Relaxed point defects in BBe2Si2As5 (I-42d)

Each is one defect in a periodic cell, named by the atoms that it adds and removes. Nearby atoms may have rearranged, and its site needn't be the most stable one. Unless it was free, the lattice is the bulk crystal's, which may come from another functional.

One interstitial H atom (As80B16Be32HSi32, charge +1), loosely relaxed in r2SCAN+rVV10:
161
Lattice="0 -10.3884 0 -10.3884 -5.1942 0 2.5971 2.5971 -26.2122" pbc="T T T"
B 2.512 2.501 -26.193
H -5.723 -10.959 -25.608
As -3.763 -9.066 -25.08
As -6.54 -6.429 -25.064
As -1.33 -6.409 -25.07
As -3.858 -3.947 -25.088
As 1.349 -3.943 -25.08
As -1.359 -1.255 -25.069
As 1.28 1.168 -25.045
As -6.862 -11.918 -24.779
Be -2.605 -10.398 -23.728
Si -5.193 -7.785 -23.708
Si -0.043 -7.819 -23.693
Be -7.809 -5.226 -23.701
Be -2.607 -5.189 -23.719
Si -0.007 -2.605 -23.7
Be -7.871 -10.345 -23.648
Si -5.19 -2.692 -23.62
As -6.481 -9.207 -22.358
As -3.899 -6.391 -22.355
As -1.309 -4.009 -22.361
As -3.914 -1.194 -22.361
As -1.324 -9.223 -22.341
As 1.253 -6.433 -22.326
As -6.524 -4.071 -22.299
As 1.285 -1.211 -22.347
Si -7.806 -13.01 -20.971
Be -5.201 -10.4 -20.996
Si -7.797 -7.807 -21.001
Si -2.61 -7.802 -20.997
Be -5.189 -5.234 -20.971
Be -0.028 -5.19 -20.987
Si -2.605 -2.604 -21.005
Be -0.004 -0.01 -20.997
As -6.396 -11.694 -19.651
As -4.001 -3.907 -19.653
As 1.194 -3.913 -19.652
As -1.207 -1.303 -19.656
As -4.006 -9.103 -19.65
As -6.399 -6.518 -19.64
As -1.207 -6.504 -19.65
As 1.18 1.279 -19.631
Si -7.795 -10.399 -18.29
Si -2.604 -10.397 -18.293
Be -5.194 -7.807 -18.297
Be -0.011 -7.797 -18.3
Si -7.795 -5.21 -18.286
Si -2.601 -5.201 -18.292
Be -5.196 -2.605 -18.308
Be -0.006 -2.604 -18.314
As -1.305 -8.986 -16.952
As -3.905 -6.606 -16.951
As 1.289 -6.612 -16.952
As -6.491 -3.792 -16.955
As -1.297 -3.79 -16.958
As -3.905 -1.415 -16.952
As 1.286 -1.421 -16.952
As -6.493 -8.988 -16.95
Be -7.79 -12.989 -15.599
Si -5.194 -10.392 -15.611
Be -7.793 -7.795 -15.598
Be -2.599 -7.791 -15.598
Si -5.195 -5.195 -15.611
Si -0.002 -5.196 -15.616
Be -2.596 -2.598 -15.6
Si -0.004 -0.004 -15.614
As -6.541 -11.745 -14.252
As -3.848 -9.032 -14.252
As -6.542 -6.551 -14.253
As -1.347 -6.55 -14.252
As -3.846 -3.837 -14.253
As 1.348 -3.842 -14.253
As -1.348 -1.357 -14.251
As 1.349 1.352 -14.255
B -7.79 -10.389 -13.104
B -2.597 -10.387 -13.107
B -5.193 -7.789 -13.105
B 0.001 -7.793 -13.108
B -7.791 -5.195 -13.104
B -2.596 -5.192 -13.107
B -5.194 -2.596 -13.105
B 0.001 -2.599 -13.105
As -9.147 -11.637 -11.957
As -3.952 -11.634 -11.957
As -6.434 -9.137 -11.957
As -1.24 -9.139 -11.957
As -9.146 -6.443 -11.956
As -3.95 -6.439 -11.957
As -6.435 -3.943 -11.956
As -1.241 -3.944 -11.955
Si -7.789 -12.981 -10.597
Be -5.193 -10.385 -10.613
Si -7.788 -7.789 -10.597
Si -2.595 -7.79 -10.6
Be -5.191 -5.191 -10.614
Be 0.002 -5.193 -10.612
Si -2.596 -2.594 -10.598
Be 0.003 0.002 -10.613
As -9.198 -14.274 -9.257
As -6.379 -11.687 -9.255
As -9.198 -9.083 -9.257
As -4.001 -9.084 -9.258
As -6.377 -6.493 -9.259
As -1.188 -6.494 -9.257
As -4 -3.892 -9.256
As -1.183 -1.302 -9.257
Si -7.787 -10.381 -7.918
Si -2.588 -10.382 -7.922
Be -5.186 -7.786 -7.909
Be 0.005 -7.782 -7.908
Si -7.785 -5.187 -7.923
Si -2.593 -5.191 -7.914
Be -5.187 -2.593 -7.91
Be 0.01 -2.592 -7.907
As -9.083 -11.78 -6.559
As -3.883 -11.783 -6.567
As -6.489 -8.977 -6.563
As -1.293 -8.98 -6.562
As -9.079 -6.584 -6.563
As -3.887 -6.594 -6.555
As -6.487 -3.789 -6.564
As -1.289 -3.791 -6.563
Be -7.781 -12.977 -5.227
Si -5.181 -10.376 -5.229
Be -7.778 -7.77 -5.222
Be -2.584 -7.786 -5.214
Si -5.187 -5.184 -5.218
Si 0.006 -5.188 -5.211
Be -2.581 -2.588 -5.231
Si 0.007 0.008 -5.221
As -8.968 -14.278 -3.871
As -6.589 -11.674 -3.88
As -8.972 -9.068 -3.873
As -3.781 -9.083 -3.863
As -6.6 -6.469 -3.854
As -3.759 -3.891 -3.88
As -1.401 -1.287 -3.87
As -1.391 -6.495 -3.849
Si -5.15 -2.565 -2.569
Be -2.574 -10.371 -2.517
Be -7.759 -10.349 -2.54
Si -5.185 -7.773 -2.539
Si 0.028 -7.796 -2.521
Be -7.796 -5.167 -2.494
Be -2.583 -5.188 -2.509
Si 0.002 -2.583 -2.535
As -9.011 -11.587 -1.188
As -3.816 -11.622 -1.167
As -6.532 -9.115 -1.164
As -3.836 -6.433 -1.161
As -6.505 -3.902 -1.194
As -1.344 -3.94 -1.162
As -1.342 -9.131 -1.142
As -9.037 -6.438 -1.144
B -7.578 -12.76 -0.164
B -10.372 -10.37 -0.003
B -5.144 -10.333 -0.022
B -7.794 -7.788 -0.008
B -2.587 -7.778 -0.01
B -5.189 -5.176 -0.009
B -2.624 -2.624 -0.014

One interstitial H atom (As80B16Be32HSi32, charge -1), relaxed in r2SCAN+rVV10:
161
Lattice="0 -10.3884 0 -10.3884 -5.1942 0 2.5971 2.5971 -26.2122" pbc="T T T"
B -5.722 -9.846 -25.73
As -3.836 -9.106 -25.073
As -6.547 -6.421 -25.077
As -1.342 -6.444 -25.079
As -3.821 -3.965 -25.089
As 1.338 -3.955 -25.072
As -1.342 -1.271 -25.087
As 1.342 1.227 -25.075
As -6.629 -11.664 -25.036
H -6.364 -9.194 -24.938
Be -2.61 -10.405 -23.762
Be -7.84 -10.409 -23.672
Si -5.185 -7.774 -23.695
Si -0.005 -7.801 -23.714
Be -7.785 -5.189 -23.72
Be -2.602 -5.204 -23.722
Si -5.186 -2.59 -23.748
Si 0.004 -2.597 -23.707
As -1.313 -9.212 -22.383
As -6.48 -3.992 -22.373
As -1.305 -3.999 -22.365
As -3.91 -1.182 -22.38
As 1.303 -1.191 -22.359
As -6.495 -9.198 -22.333
As -3.906 -6.359 -22.334
As 1.24 -6.387 -22.324
Si -7.794 -12.981 -21.031
Be -5.198 -10.391 -21.006
Si -7.79 -7.79 -21.009
Si -2.606 -7.794 -21.028
Be -5.196 -5.173 -20.998
Be -0.033 -5.184 -20.988
Si -2.608 -2.587 -21.032
Be -0.006 0.002 -21.022
As -6.397 -11.69 -19.66
As -3.998 -9.093 -19.662
As -6.392 -6.486 -19.657
As -1.21 -6.5 -19.655
As -3.999 -3.879 -19.655
As 1.19 -3.89 -19.654
As -1.198 -1.3 -19.668
As 1.197 1.301 -19.67
Si -7.796 -10.389 -18.314
Si -2.597 -10.391 -18.318
Be -5.193 -7.789 -18.321
Be -0.001 -7.793 -18.322
Si -7.796 -5.192 -18.315
Si -2.606 -5.195 -18.313
Be -5.198 -2.591 -18.313
Be -0.008 -2.597 -18.316
As -6.489 -8.983 -16.967
As -1.296 -8.985 -16.965
As -3.901 -6.602 -16.96
As 1.299 -6.608 -16.965
As -6.494 -3.787 -16.962
As -1.302 -3.79 -16.962
As -3.897 -1.406 -16.961
As 1.296 -1.41 -16.965
Be -7.789 -12.987 -15.606
Si -5.191 -10.388 -15.628
Be -7.789 -7.796 -15.612
Be -2.594 -7.792 -15.612
Si -5.197 -5.196 -15.627
Si 0.001 -5.2 -15.632
Be -2.597 -2.598 -15.608
Si 0.002 -0.003 -15.629
As -6.531 -11.749 -14.26
As -3.842 -9.036 -14.262
As -6.537 -6.555 -14.262
As -1.342 -6.553 -14.261
As -3.844 -3.846 -14.262
As 1.353 -3.848 -14.264
As -1.341 -1.359 -14.26
As 1.353 1.347 -14.261
B -7.782 -10.395 -13.112
B -2.592 -10.393 -13.113
B -5.188 -7.796 -13.112
B 0.008 -7.797 -13.114
B -7.784 -5.202 -13.109
B -2.592 -5.2 -13.111
B -5.185 -2.603 -13.11
B 0.008 -2.605 -13.115
As -9.138 -11.643 -11.962
As -3.94 -11.646 -11.958
As -6.425 -9.145 -11.96
As -1.233 -9.146 -11.963
As -3.943 -6.452 -11.959
As -9.142 -6.45 -11.96
As -6.426 -3.954 -11.961
As -1.232 -3.951 -11.962
Si -7.782 -12.996 -10.602
Be -5.183 -10.398 -10.613
Si -7.779 -7.796 -10.6
Si -2.585 -7.798 -10.597
Be -5.184 -5.205 -10.611
Be 0.012 -5.199 -10.613
Si -2.586 -2.607 -10.594
Be 0.007 -0.006 -10.611
As -9.185 -14.292 -9.258
As -6.374 -11.702 -9.263
As -9.177 -9.098 -9.259
As -3.988 -9.1 -9.257
As -6.369 -6.509 -9.253
As -1.17 -6.508 -9.26
As -3.993 -3.904 -9.256
As -1.178 -1.31 -9.254
Si -7.775 -10.407 -7.906
Si -2.583 -10.398 -7.899
Be -5.179 -7.811 -7.901
Be 0.017 -7.802 -7.901
Si -7.773 -5.199 -7.909
Si -2.579 -5.207 -7.916
Be -5.183 -2.607 -7.904
Be 0.024 -2.605 -7.911
As -9.071 -11.807 -6.552
As -3.879 -11.808 -6.558
As -6.471 -9.02 -6.553
As -1.274 -9 -6.553
As -9.073 -6.597 -6.562
As -3.878 -6.61 -6.569
As -6.473 -3.806 -6.554
As -1.265 -3.812 -6.576
Be -7.771 -12.997 -5.199
Si -5.187 -10.43 -5.183
Be -7.77 -7.806 -5.234
Be -2.586 -7.808 -5.219
Si -5.166 -5.21 -5.208
Si 0.021 -5.207 -5.204
Be -2.557 -2.613 -5.237
Si 0.036 0.003 -5.187
As -8.963 -9.089 -3.871
As -3.774 -9.111 -3.868
As -6.578 -6.526 -3.884
As -1.39 -6.514 -3.871
As -3.739 -3.904 -3.901
As -1.386 -1.306 -3.874
As -8.939 -14.291 -3.825
As -6.578 -11.739 -3.821
Be -7.782 -10.395 -2.508
Be -2.588 -10.41 -2.51
Si -5.172 -7.809 -2.528
Si 0.012 -7.796 -2.506
Be -7.699 -5.212 -2.487
Be -2.582 -5.208 -2.522
Si -5.175 -2.707 -2.494
Si 0.012 -2.599 -2.523
As -3.851 -11.651 -1.178
As -9.145 -11.512 -1.167
As -1.336 -9.17 -1.16
As -6.544 -9.14 -1.162
As -3.776 -6.501 -1.167
As -9.012 -6.445 -1.169
As -1.406 -3.898 -1.166
As -6.433 -4.041 -1.112
B -5.113 -5.272 -0.069
B -5.187 -10.391 -0.027
B -7.788 -7.79 -0.01
B -2.57 -7.829 -0.019
B -0.089 -5.115 -0.041
B -2.625 -2.579 -0.015
B 0.002 -0.028 -0.015

One interstitial H atom (As80B16Be32HSi32, atomic moments summing to 0.6 μB), relaxed in r2SCAN+rVV10:
161
Lattice="0 -10.3884 0 -10.3884 -5.1942 0 2.5971 2.5971 -26.2122" pbc="T T T"
B 2.473 2.455 -26.208
H -5.527 -10.748 -25.456
As -3.686 -9.002 -25.098
As -6.532 -6.43 -25.065
As -1.297 -6.382 -25.071
As -3.866 -3.952 -25.083
As 1.37 -3.94 -25.077
As -1.374 -1.265 -25.07
As 1.26 1.142 -25.059
As -6.938 -11.989 -24.808
Be -7.881 -10.391 -23.659
Be -2.601 -10.38 -23.737
Si -5.165 -7.785 -23.726
Si -0.025 -7.811 -23.695
Be -7.807 -5.225 -23.705
Be -2.605 -5.187 -23.726
Si -5.247 -2.694 -23.662
Si -0.009 -2.611 -23.713
As -6.476 -9.219 -22.395
As -3.899 -6.383 -22.351
As -1.314 -4.006 -22.361
As -3.945 -1.194 -22.405
As 1.283 -1.217 -22.356
As -1.312 -9.221 -22.344
As 1.228 -6.406 -22.301
As -6.515 -4.083 -22.289
Si -7.812 -13.008 -20.994
Be -5.207 -10.403 -21.017
Si -7.791 -7.822 -21.029
Si -2.609 -7.803 -21.007
Be -5.195 -5.241 -20.962
Be -0.054 -5.195 -20.971
Si -2.626 -2.59 -21.036
Be -0.001 -0.013 -21.001
As -6.401 -11.697 -19.662
As -4.011 -9.107 -19.662
As -4.005 -3.899 -19.659
As 1.194 -3.912 -19.662
As -1.216 -1.31 -19.67
As -6.402 -6.537 -19.642
As -1.222 -6.506 -19.638
As 1.184 1.279 -19.639
Si -7.8 -10.403 -18.303
Si -2.607 -10.4 -18.309
Be -5.201 -7.819 -18.301
Be -0.014 -7.803 -18.305
Si -7.799 -5.219 -18.301
Si -2.614 -5.198 -18.296
Be -5.201 -2.601 -18.316
Be -0.01 -2.606 -18.325
As -6.501 -8.997 -16.952
As -1.311 -8.989 -16.957
As -3.915 -6.606 -16.954
As 1.289 -6.616 -16.956
As -6.497 -3.796 -16.967
As -1.302 -3.79 -16.961
As -3.907 -1.414 -16.957
As 1.283 -1.425 -16.958
Be -7.792 -12.994 -15.604
Si -5.198 -10.395 -15.615
Be -7.797 -7.799 -15.601
Be -2.604 -7.792 -15.604
Si -5.204 -5.196 -15.618
Si -0.004 -5.198 -15.625
Be -2.6 -2.599 -15.604
Si -0.007 -0.006 -15.624
As -6.542 -11.75 -14.253
As -3.85 -9.035 -14.255
As -6.546 -6.552 -14.254
As -1.349 -6.551 -14.258
As -3.849 -3.843 -14.257
As 1.344 -3.846 -14.255
As -1.35 -1.357 -14.254
As 1.343 1.349 -14.258
B -7.792 -10.391 -13.106
B -2.599 -10.389 -13.106
B -5.196 -7.793 -13.106
B -0.001 -7.793 -13.11
B -7.794 -5.197 -13.106
B -2.598 -5.195 -13.109
B -5.194 -2.6 -13.105
B -0.001 -2.599 -13.108
As -9.148 -11.637 -11.958
As -3.952 -11.638 -11.956
As -6.436 -9.139 -11.955
As -1.243 -9.137 -11.956
As -9.148 -6.443 -11.955
As -3.951 -6.443 -11.958
As -6.436 -3.946 -11.956
As -1.243 -3.943 -11.957
Si -7.788 -12.98 -10.598
Be -5.192 -10.387 -10.609
Si -7.787 -7.788 -10.595
Si -2.596 -7.789 -10.594
Be -5.191 -5.193 -10.612
Be 0.001 -5.191 -10.611
Si -2.595 -2.595 -10.594
Be 0.002 0.003 -10.61
As -9.195 -14.274 -9.257
As -6.383 -11.683 -9.252
As -9.194 -9.084 -9.255
As -4.002 -9.085 -9.253
As -6.378 -6.492 -9.255
As -1.187 -6.491 -9.255
As -4.001 -3.892 -9.255
As -1.183 -1.3 -9.253
Si -7.786 -10.379 -7.906
Si -2.588 -10.381 -7.912
Be -5.183 -7.783 -7.9
Be 0.007 -7.784 -7.904
Si -7.783 -5.184 -7.915
Si -2.594 -5.191 -7.909
Be -5.187 -2.59 -7.907
Be 0.011 -2.595 -7.903
As -9.084 -11.783 -6.557
As -3.885 -11.782 -6.563
As -6.486 -8.975 -6.557
As -1.29 -8.979 -6.557
As -9.081 -6.582 -6.563
As -6.482 -3.785 -6.56
As -1.285 -3.798 -6.561
As -3.884 -6.59 -6.545
Be -7.779 -12.976 -5.218
Si -5.185 -10.38 -5.217
Be -7.777 -7.76 -5.218
Be -2.577 -7.784 -5.201
Si -5.184 -5.179 -5.205
Si 0.01 -5.193 -5.199
Be -2.576 -2.589 -5.23
Si 0.012 0.011 -5.209
As -8.965 -14.274 -3.861
As -6.588 -11.679 -3.871
As -8.966 -9.063 -3.882
As -3.786 -9.079 -3.865
As -3.753 -3.884 -3.878
As -1.396 -1.291 -3.869
As -6.6 -6.461 -3.845
As -1.378 -6.503 -3.832
Si -5.163 -2.588 -2.551
Be -7.773 -10.352 -2.535
Be -2.585 -10.379 -2.523
Si -5.185 -7.768 -2.532
Si 0.044 -7.796 -2.485
Be -7.796 -5.159 -2.473
Be -2.585 -5.191 -2.507
Si 0.002 -2.599 -2.534
As -8.986 -11.584 -1.173
As -3.819 -11.629 -1.173
As -6.526 -9.113 -1.168
As -1.354 -9.148 -1.154
As -9.051 -6.449 -1.153
As -3.834 -6.432 -1.155
As -6.512 -3.895 -1.165
As -1.347 -3.949 -1.157
B -7.524 -12.722 -0.101
B -10.359 -10.376 -0.006
B -5.104 -10.289 -0.019
B -7.795 -7.789 -0.014
B -2.564 -7.769 -0.008
B -5.203 -5.189 -0.007
B -2.648 -2.643 -0.011
